Relaxed structures: I4/mmm BaO2(110) on Pnnm RuSb2(010)

6 cells of BaO2(110) on 6 of RuSb2(010), with [1-11] along [102]; the film is strained by +4.2% and +0.3% in the plane and −0.8% along its normal. The learned potential PET-MAD placed the film on the substrate, for up to three pairs of terminations. DFT then relaxed up to 6 Å on each side of the interface, with the rest of the substrate held and the rest of the film rigid, and the same atoms of each slab alone.

The interface (42 Ba, 84 O, 42 Ru and 84 Sb atoms), relaxed in r2SCAN+rVV10:
252
Lattice="6.4025 5.9599 0 -6.4025 11.9198 0 0 0 56" pbc="T T F"
Sb -1.602 4.1 7.357
Sb 1.6 4.1 7.357
Sb -4.803 10.06 7.357
Sb -1.602 10.06 7.357
Sb 1.6 10.06 7.357
Sb -1.602 16.019 7.357
Ru 0.001 5.875 8.495
Ru 3.203 5.875 8.495
Ru -3.2 11.835 8.495
Ru 0.001 11.835 8.495
Ru 3.203 11.835 8.495
Ru 0.001 17.795 8.495
Sb 1.603 1.877 9.271
Sb -1.598 7.837 9.271
Sb 1.603 7.837 9.271
Sb 4.804 7.837 9.271
Sb -1.598 13.797 9.271
Sb 1.603 13.797 9.271
Sb -0.002 4.862 10.799
Sb 3.2 4.862 10.799
Sb -3.203 10.822 10.799
Sb -0.002 10.822 10.799
Sb 3.2 10.822 10.799
Sb -0.002 16.782 10.799
Ru 1.598 2.97 11.714
Ru -1.604 8.929 11.714
Ru 1.598 8.929 11.714
Ru 4.799 8.929 11.714
Ru -1.604 14.889 11.714
Ru 1.597 14.889 11.714
Sb 0 1.085 12.666
Sb -3.201 7.045 12.666
Sb 0 7.045 12.666
Sb 3.201 7.045 12.666
Sb -3.201 13.005 12.666
Sb 0 13.005 12.666
Sb -1.601 4.065 14.118
Sb 1.601 4.065 14.118
Sb -4.802 10.025 14.118
Sb -1.601 10.025 14.118
Sb 1.601 10.025 14.118
Sb -1.601 15.985 14.118
Ru 0 0 15.066
Ru -3.201 5.96 15.066
Ru 0 5.96 15.066
Ru 3.201 5.96 15.066
Ru -3.201 11.92 15.066
Ru 0 11.92 15.066
Sb 1.601 1.895 16.014
Sb -1.601 7.855 16.014
Sb 1.601 7.855 16.014
Sb 4.802 7.855 16.014
Sb -1.601 13.815 16.014
Sb 1.601 13.815 16.014
Sb 0 4.875 17.466
Sb 3.201 4.875 17.466
Sb -3.201 10.835 17.466
Sb 0 10.835 17.466
Sb 3.201 10.835 17.466
Sb 0 16.795 17.466
Ru -1.601 2.98 18.414
Ru 1.601 2.98 18.414
Ru -4.802 8.94 18.414
Ru -1.601 8.94 18.414
Ru 1.601 8.94 18.414
Ru -1.601 14.9 18.414
Sb 0 1.085 19.362
Sb -3.201 7.045 19.362
Sb 0 7.045 19.362
Sb 3.201 7.045 19.362
Sb -3.201 13.005 19.362
Sb 0 13.005 19.362
Sb -1.601 4.065 20.814
Sb 1.601 4.065 20.814
Sb -4.802 10.025 20.814
Sb -1.601 10.025 20.814
Sb 1.601 10.025 20.814
Sb -1.601 15.985 20.814
Ru 0 0 21.762
Ru -3.201 5.96 21.762
Ru 0 5.96 21.762
Ru 3.201 5.96 21.762
Ru -3.201 11.92 21.762
Ru 0 11.92 21.762
Sb 1.601 1.895 22.71
Sb -1.601 7.855 22.71
Sb 1.601 7.855 22.71
Sb 4.802 7.855 22.71
Sb -1.601 13.815 22.71
Sb 1.601 13.815 22.71
Sb 0 4.875 24.163
Sb 3.201 4.875 24.163
Sb -3.201 10.835 24.163
Sb 0 10.835 24.163
Sb 3.201 10.835 24.163
Sb 0 16.795 24.163
Ru -1.602 2.991 25.118
Ru 1.599 2.993 25.121
Ru -4.805 8.952 25.112
Ru -1.6 8.95 25.112
Ru 1.599 8.951 25.107
Ru -1.603 14.913 25.116
Sb -3.201 7.071 26.038
Sb -0.005 7.067 26.04
Sb 3.2 7.067 26.041
Sb -3.204 13.027 26.04
Sb -0.006 13.031 26.036
Sb -0.002 1.112 26.05
Sb 1.599 4.081 27.548
Sb -4.813 10.031 27.53
Sb -1.609 10.009 27.545
Sb 1.594 10.054 27.502
Sb -1.602 15.991 27.547
Sb -1.605 4.061 27.554
Ru -0.005 0.075 28.338
Ru -3.208 6.029 28.32
Ru -0.016 6.037 28.333
Ru 3.204 6.039 28.333
Ru -3.204 11.973 28.315
Ru -0.015 11.988 28.321
Sb 1.586 7.865 29.375
Sb 1.574 13.784 29.428
Sb 1.621 1.858 29.455
Sb -1.624 7.818 29.499
Sb 4.799 7.811 29.5
Sb -1.613 13.768 29.469
Ba -1.588 4.254 32.717
Ba -0.489 11.221 32.722
Ba -2.674 15.168 32.749
O 1.206 4.48 32.787
O 4.171 6 32.751
O -1.156 6.998 32.816
Ba 1.629 7.2 32.839
Ba -3.684 8.253 32.8
O -0.876 8.436 32.841
O 2.031 9.99 32.827
O -3.29 10.975 32.771
O 2.296 11.443 32.787
Ba -5.841 12.169 32.751
O -3.048 12.433 32.83
O -0.087 13.952 32.849
O 0.126 15.406 32.798
O 0.906 3.039 32.854
O 4.419 7.437 32.862
O 0.702 1.004 35.385
O -1.729 3.52 35.37
Ba 1.08 3.752 35.408
O 3.895 3.992 35.381
O -1.435 4.978 35.362
O 1.484 6.493 35.436
Ba 4.306 6.718 35.419
O -3.847 7.5 35.411
Ba -1.045 7.723 35.424
O 1.774 7.952 35.425
O -3.569 8.96 35.414
O -0.65 10.472 35.358
Ba 2.162 10.715 35.398
O -5.98 11.463 35.375
Ba -3.167 11.699 35.395
O -0.365 11.932 35.362
O -2.79 14.452 35.388
Ba 0.016 14.683 35.404
O 0.91 3.031 38.067
Ba -1.574 4.253 38.065
O 1.268 4.478 38.064
O 4.111 6.011 38.067
O -1.224 7.004 38.067
Ba 1.627 7.233 38.065
O 4.47 7.458 38.064
Ba -3.708 8.226 38.065
O -0.866 8.451 38.064
O 1.977 9.984 38.067
O -3.358 10.977 38.067
Ba -0.507 11.206 38.065
O 2.336 11.431 38.064
Ba -5.842 12.2 38.065
O -3 12.424 38.064
O -0.157 13.957 38.067
Ba -2.641 15.18 38.065
O 0.201 15.404 38.064
O 0.735 1.001 40.723
O -1.758 3.527 40.725
Ba 1.094 3.756 40.723
O 3.936 3.981 40.723
O -1.399 4.974 40.723
O 1.443 6.507 40.725
Ba 4.295 6.736 40.723
O -3.892 7.501 40.725
Ba -1.041 7.73 40.723
O 1.802 7.954 40.723
O -3.534 8.948 40.723
O -0.691 10.48 40.725
Ba 2.161 10.71 40.723
O -6.026 11.474 40.725
Ba -3.175 11.703 40.723
O -0.332 11.928 40.723
O -2.825 14.454 40.725
Ba 0.027 14.683 40.723
O 0.91 3.031 43.384
Ba -1.574 4.253 43.382
O 1.268 4.478 43.382
O 4.111 6.011 43.384
O -1.224 7.004 43.384
Ba 1.627 7.233 43.382
O 4.47 7.458 43.382
Ba -3.708 8.226 43.382
O -0.866 8.451 43.382
O 1.977 9.984 43.384
O -3.358 10.977 43.384
Ba -0.507 11.206 43.382
O 2.336 11.431 43.382
Ba -5.842 12.2 43.382
O -3 12.424 43.382
O -0.157 13.957 43.384
Ba -2.641 15.18 43.382
O 0.201 15.404 43.382
Ba 1.088 3.751 46.044
Ba 4.289 6.731 46.044
Ba -1.046 7.724 46.044
Ba 2.155 10.704 46.044
Ba -3.18 11.698 46.044
Ba 0.021 14.678 46.044
O 0.693 1.011 46.077
O -1.725 3.519 46.075
O 3.895 3.991 46.077
O -1.441 4.984 46.077
O 1.476 6.499 46.075
O -3.859 7.492 46.075
O 1.761 7.964 46.077
O -3.575 8.957 46.077
O -0.658 10.472 46.075
O -5.993 11.465 46.075
O -0.374 11.937 46.077
O -2.792 14.445 46.075
O 0.944 3.019 48.637
O 1.215 4.484 48.639
O 4.146 5.999 48.637
O -1.19 6.992 48.637
O 4.416 7.464 48.639
O -0.919 8.457 48.639
O 2.011 9.972 48.637
O -3.324 10.966 48.637
O 2.282 11.437 48.639
O -3.053 12.43 48.639
O -0.123 13.946 48.637
O 0.148 15.41 48.639
Ba -1.583 4.247 48.654
Ba 1.618 7.227 48.654
Ba -3.718 8.22 48.654
Ba -0.516 11.2 48.654
Ba -5.852 12.194 48.654
Ba -2.651 15.174 48.654

The strained slab of I4/mmm BaO2(110) alone (42 Ba and 84 O atoms), relaxed in r2SCAN+rVV10:
126
Lattice="6.4025 5.9599 0 -6.4025 11.9198 0 0 0 30.24" pbc="T T F"
O 0.959 3.026 7.206
Ba -1.576 4.255 7.203
O 1.218 4.496 7.204
O 4.159 6.006 7.206
O -1.175 7 7.206
Ba 1.625 7.235 7.203
O 4.42 7.476 7.204
Ba -3.709 8.229 7.203
O -0.915 8.469 7.205
O 2.025 9.98 7.206
O -3.308 10.973 7.206
Ba -0.508 11.209 7.203
O 2.287 11.449 7.204
Ba -5.844 12.201 7.203
O -3.052 12.443 7.204
O -0.108 13.953 7.206
Ba -2.643 15.181 7.203
O 0.15 15.423 7.204
O 0.702 1.015 9.785
O -1.718 3.529 9.788
Ba 1.094 3.76 9.796
O 3.903 3.995 9.785
O -1.432 4.988 9.785
O 1.483 6.509 9.788
Ba 4.295 6.741 9.796
O -3.852 7.502 9.788
Ba -1.04 7.735 9.796
O 1.769 7.969 9.785
O -3.566 8.962 9.785
O -0.65 10.482 9.788
Ba 2.161 10.714 9.796
O -5.985 11.475 9.788
Ba -3.174 11.708 9.796
O -0.365 11.942 9.785
O -2.784 14.455 9.788
Ba 0.027 14.688 9.796
O 0.916 3.04 12.464
Ba -1.569 4.263 12.462
O 1.274 4.487 12.462
O 4.117 6.02 12.464
O -1.219 7.013 12.464
Ba 1.633 7.243 12.462
O 4.475 7.467 12.462
Ba -3.703 8.236 12.462
O -0.86 8.461 12.462
O 1.983 9.993 12.464
O -3.353 10.987 12.464
Ba -0.501 11.216 12.462
O 2.341 11.441 12.462
Ba -5.837 12.209 12.462
O -2.994 12.434 12.462
O -0.152 13.967 12.464
Ba -2.636 15.189 12.462
O 0.207 15.414 12.462
O 0.74 1.011 15.121
O -1.752 3.537 15.123
Ba 1.099 3.766 15.121
O 3.942 3.991 15.121
O -1.394 4.984 15.121
O 1.449 6.517 15.123
Ba 4.301 6.746 15.121
O -3.886 7.51 15.123
Ba -1.035 7.739 15.121
O 1.807 7.964 15.121
O -3.528 8.957 15.121
O -0.685 10.49 15.123
Ba 2.166 10.719 15.121
O -6.021 11.483 15.123
Ba -3.169 11.713 15.121
O -0.327 11.937 15.121
O -2.819 14.463 15.123
Ba 0.032 14.692 15.121
O 0.916 3.04 17.782
Ba -1.569 4.263 17.78
O 1.274 4.487 17.779
O 4.117 6.02 17.782
O -1.219 7.013 17.782
Ba 1.633 7.243 17.78
O 4.475 7.467 17.779
Ba -3.703 8.236 17.78
O -0.86 8.461 17.779
O 1.983 9.993 17.782
O -3.353 10.987 17.782
Ba -0.501 11.216 17.78
O 2.341 11.441 17.779
Ba -5.837 12.209 17.78
O -2.994 12.434 17.779
O -0.152 13.967 17.782
Ba -2.636 15.189 17.78
O 0.207 15.414 17.779
Ba 1.093 3.761 20.441
Ba 4.295 6.741 20.441
Ba -1.041 7.734 20.441
Ba 2.161 10.714 20.441
Ba -3.175 11.707 20.441
Ba 0.026 14.687 20.441
O 0.699 1.02 20.475
O -1.719 3.528 20.472
O 3.9 4 20.475
O -1.435 4.994 20.475
O 1.482 6.508 20.472
O -3.854 7.502 20.472
O 1.766 7.973 20.475
O -3.569 8.967 20.475
O -0.652 10.482 20.472
O -5.988 11.475 20.472
O -0.368 11.947 20.475
O -2.787 14.455 20.472
O 0.95 3.029 23.035
O 1.221 4.494 23.037
O 4.151 6.009 23.035
O -1.184 7.002 23.035
O 4.422 7.473 23.037
O -0.913 8.467 23.037
O 2.017 9.982 23.035
O -3.318 10.975 23.035
O 2.288 11.447 23.037
O -3.048 12.44 23.037
O -0.117 13.955 23.035
O 0.154 15.42 23.037
Ba -1.578 4.257 23.052
Ba 1.623 7.237 23.052
Ba -3.712 8.23 23.052
Ba -0.511 11.21 23.052
Ba -5.846 12.203 23.052
Ba -2.645 15.183 23.052
